Relaxed structures: Pm-3m CsPbCl3(100) on Fm-3m NiO(100)

1 cell of CsPbCl3(100) on 2 of NiO(100), with [001] along [01-1]; the film is strained by +4.4% and +4.2% in the plane and −1.4% along its normal. The learned potential PET-MAD placed the film on the substrate, for up to three pairs of terminations. DFT then relaxed up to 6 Å on each side of the interface, with the rest of the substrate held and the rest of the film rigid, and the same atoms of each slab alone.

The interface (12 Cl, 4 Cs, 36 Ni, 36 O and 4 Pb atoms), relaxed in r2SCAN+rVV10:
92
Lattice="0 5.8625 0 -5.8727 0 0 0 0 53.76" pbc="T T F"
O -4.407 1.442 7.38
O -1.47 1.442 7.38
Ni -2.939 2.907 7.395
Ni -0.003 2.907 7.395
O -4.407 4.373 7.38
O -1.471 4.373 7.38
Ni -2.939 5.839 7.392
Ni -0.003 5.839 7.392
Ni -4.407 1.441 9.491
Ni -1.471 1.441 9.491
O -2.939 2.906 9.512
O -0.003 2.906 9.512
Ni -4.407 4.372 9.491
Ni -1.471 4.372 9.491
O -2.938 5.838 9.509
O -0.002 5.838 9.509
O -4.405 1.441 11.612
O -1.469 1.441 11.612
Ni -2.937 2.906 11.594
Ni -0.001 2.906 11.594
O -4.406 4.372 11.612
O -1.469 4.372 11.612
Ni -2.938 5.838 11.593
Ni -0.001 5.838 11.593
Ni -4.404 1.44 13.703
Ni -1.468 1.44 13.703
O -2.936 2.906 13.703
O 0 2.906 13.703
Ni -4.404 4.371 13.703
Ni -1.468 4.371 13.703
O -2.936 5.837 13.703
O 0 5.837 13.703
O -4.404 1.445 15.778
O -1.468 1.445 15.778
Ni -2.936 2.911 15.778
Ni 0 2.911 15.778
O -4.404 4.376 15.778
O -1.468 4.376 15.778
Ni -2.936 5.842 15.778
Ni 0 5.842 15.778
Ni -4.404 1.45 17.852
Ni -1.468 1.45 17.852
O -2.936 2.916 17.852
O 0 2.916 17.852
Ni -4.404 4.382 17.852
Ni -1.468 4.382 17.852
O -2.936 5.847 17.852
O 0 5.847 17.852
O -4.405 1.453 19.935
O -1.468 1.452 19.938
Ni -2.935 2.917 19.946
Ni -0.001 2.916 19.935
O -4.406 4.381 19.933
O -1.467 4.382 19.934
Ni -2.936 5.849 19.924
Ni -0.001 5.85 19.946
Ni -4.407 1.463 22.027
Ni -1.466 1.459 22.036
O -2.933 2.92 22.037
O -0.005 2.914 22.024
Ni -4.411 4.38 22.019
Ni -1.462 4.384 22.026
O -2.934 5.849 21.973
O -0.001 5.856 22.036
Ni -2.963 5.846 23.958
O -4.395 1.463 24.066
O -1.48 1.453 24.101
Ni -5.872 2.935 24.075
O -4.406 4.394 24.055
O -1.47 4.406 24.071
Ni -2.936 2.942 24.172
Ni -5.862 5.86 24.169
Pb -2.627 0.253 26.595
Cl -5.774 0.112 26.844
Cl -2.799 3 26.838
Cl -2.847 0.074 29.305
Cs -5.577 3.153 29.321
Cl -5.669 0.163 32.115
Pb -2.733 0.163 32.115
Cl -2.733 3.094 32.115
Cl -2.733 0.163 34.889
Cs -5.669 3.094 34.889
Cl -5.669 0.163 37.663
Pb -2.733 0.163 37.663
Cl -2.733 3.094 37.663
Cl -2.733 0.163 40.437
Cs -5.669 3.094 40.437
Cl -5.678 0.151 43.252
Cl -2.747 3.088 43.255
Pb -2.753 0.159 43.367
Cs -5.67 3.092 45.477
Cl -2.78 0.142 46.093

The strained slab of Pm-3m CsPbCl3(100) alone (12 Cl, 4 Cs and 4 Pb atoms), relaxed in r2SCAN+rVV10:
20
Lattice="0 5.8625 0 -5.8727 0 0 0 0 33.6" pbc="T T F"
Pb -2.861 0.294 7.111
Cl -5.526 0.239 7.494
Cl -2.802 2.964 7.495
Cs -5.739 3.158 9.71
Cl -2.529 5.857 9.708
Cl -5.665 0.176 12.537
Pb -2.729 0.176 12.537
Cl -2.729 3.107 12.537
Cl -2.729 0.176 15.311
Cs -5.665 3.107 15.311
Cl -5.665 0.176 18.084
Pb -2.729 0.176 18.084
Cl -2.729 3.107 18.084
Cl -2.729 0.176 20.858
Cs -5.665 3.107 20.858
Cl -5.674 0.164 23.674
Cl -2.743 3.101 23.677
Pb -2.749 0.172 23.788
Cs -5.666 3.106 25.898
Cl -2.777 0.155 26.514

The interface (12 Cl, 4 Cs, 36 Ni, 36 O and 4 Pb atoms), relaxed in r2SCAN+rVV10:
92
Lattice="0 5.8625 0 -5.8727 0 0 0 0 53.76" pbc="T T F"
O -4.407 1.442 7.423
O -1.47 1.442 7.423
Ni -2.939 2.907 7.438
Ni -0.003 2.907 7.438
O -4.407 4.373 7.423
O -1.471 4.373 7.423
Ni -2.939 5.839 7.435
Ni -0.003 5.839 7.435
Ni -4.407 1.441 9.534
Ni -1.471 1.441 9.534
Ni -4.407 4.372 9.534
Ni -1.471 4.372 9.534
O -2.939 2.906 9.556
O -0.003 2.906 9.556
O -2.938 5.838 9.552
O -0.002 5.838 9.552
Ni -2.937 2.906 11.637
Ni -0.001 2.906 11.637
Ni -2.938 5.838 11.637
Ni -0.001 5.838 11.637
O -4.405 1.441 11.655
O -1.469 1.441 11.655
O -4.406 4.372 11.655
O -1.469 4.372 11.655
Ni -4.404 1.44 13.747
Ni -1.468 1.44 13.747
O -2.936 2.906 13.747
O 0 2.906 13.747
Ni -4.404 4.371 13.747
Ni -1.468 4.371 13.747
O -2.936 5.837 13.747
O 0 5.837 13.747
O -4.404 1.445 15.821
O -1.468 1.445 15.821
Ni -2.936 2.911 15.821
Ni 0 2.911 15.821
O -4.404 4.376 15.821
O -1.468 4.376 15.821
Ni -2.936 5.842 15.821
Ni 0 5.842 15.821
Ni -4.404 1.45 17.896
Ni -1.468 1.45 17.896
O -2.936 2.916 17.896
O 0 2.916 17.896
Ni -4.404 4.382 17.896
Ni -1.468 4.382 17.896
O -2.936 5.847 17.896
O 0 5.847 17.896
O -4.402 1.449 19.98
O -1.469 1.449 19.979
Ni -5.871 2.917 19.977
Ni -2.936 2.917 19.982
O -4.402 4.384 19.982
O -1.469 4.383 19.98
Ni -5.871 5.846 19.982
Ni -2.936 5.846 19.992
O -5.869 2.916 22.033
Ni -4.397 1.446 22.076
Ni -1.473 1.445 22.07
O -2.937 2.917 22.061
Ni -4.397 4.39 22.084
Ni -1.473 4.391 22.078
O -5.869 5.844 22.062
O -2.937 5.847 22.101
Ni 0 0.007 24.108
O -4.418 1.478 24.134
O -1.453 1.475 24.116
Ni -2.93 2.928 24.108
Ni -0.006 2.927 24.053
O -1.45 4.378 24.129
O -4.421 4.375 24.151
Ni -2.931 5.86 24.25
Cl -2.891 0 26.782
Cs -5.456 3.28 27.357
Pb -2.667 0.21 29.568
Cl -5.581 0.255 29.721
Cl -2.628 3.151 29.718
Cl -2.684 0.169 32.389
Cs -5.62 3.1 32.389
Cl -5.62 0.169 35.163
Pb -2.684 0.169 35.163
Cl -2.684 3.1 35.163
Cl -2.684 0.169 37.936
Cs -5.62 3.1 37.936
Cl -5.62 0.169 40.71
Pb -2.684 0.169 40.71
Cl -2.684 3.1 40.71
Cs -5.683 3.032 43.535
Cl -2.474 0.361 43.555
Cl -5.476 0.097 45.752
Cl -2.76 3.23 45.757
Pb -2.826 0.027 46.16

The strained slab of Pm-3m CsPbCl3(100) alone (12 Cl, 4 Cs and 4 Pb atoms), relaxed in r2SCAN+rVV10:
20
Lattice="0 5.8625 0 -5.8727 0 0 0 0 33.6" pbc="T T F"
Cl -3.001 0.146 7.135
Cs -5.233 3.086 7.787
Pb -2.571 0.145 9.84
Cl -2.42 3.077 9.913
Cl -5.47 0.129 10.002
Cl -2.673 0.164 12.722
Cs -5.609 3.095 12.722
Cl -5.609 0.164 15.496
Pb -2.673 0.164 15.496
Cl -2.673 3.095 15.496
Cl -2.673 0.164 18.27
Cs -5.609 3.095 18.27
Cl -5.609 0.164 21.043
Pb -2.673 0.164 21.043
Cl -2.673 3.095 21.043
Cl -2.462 0.356 23.889
Cs -5.672 3.026 23.868
Cl -5.465 0.092 26.086
Cl -2.749 3.225 26.09
Pb -2.815 0.021 26.493
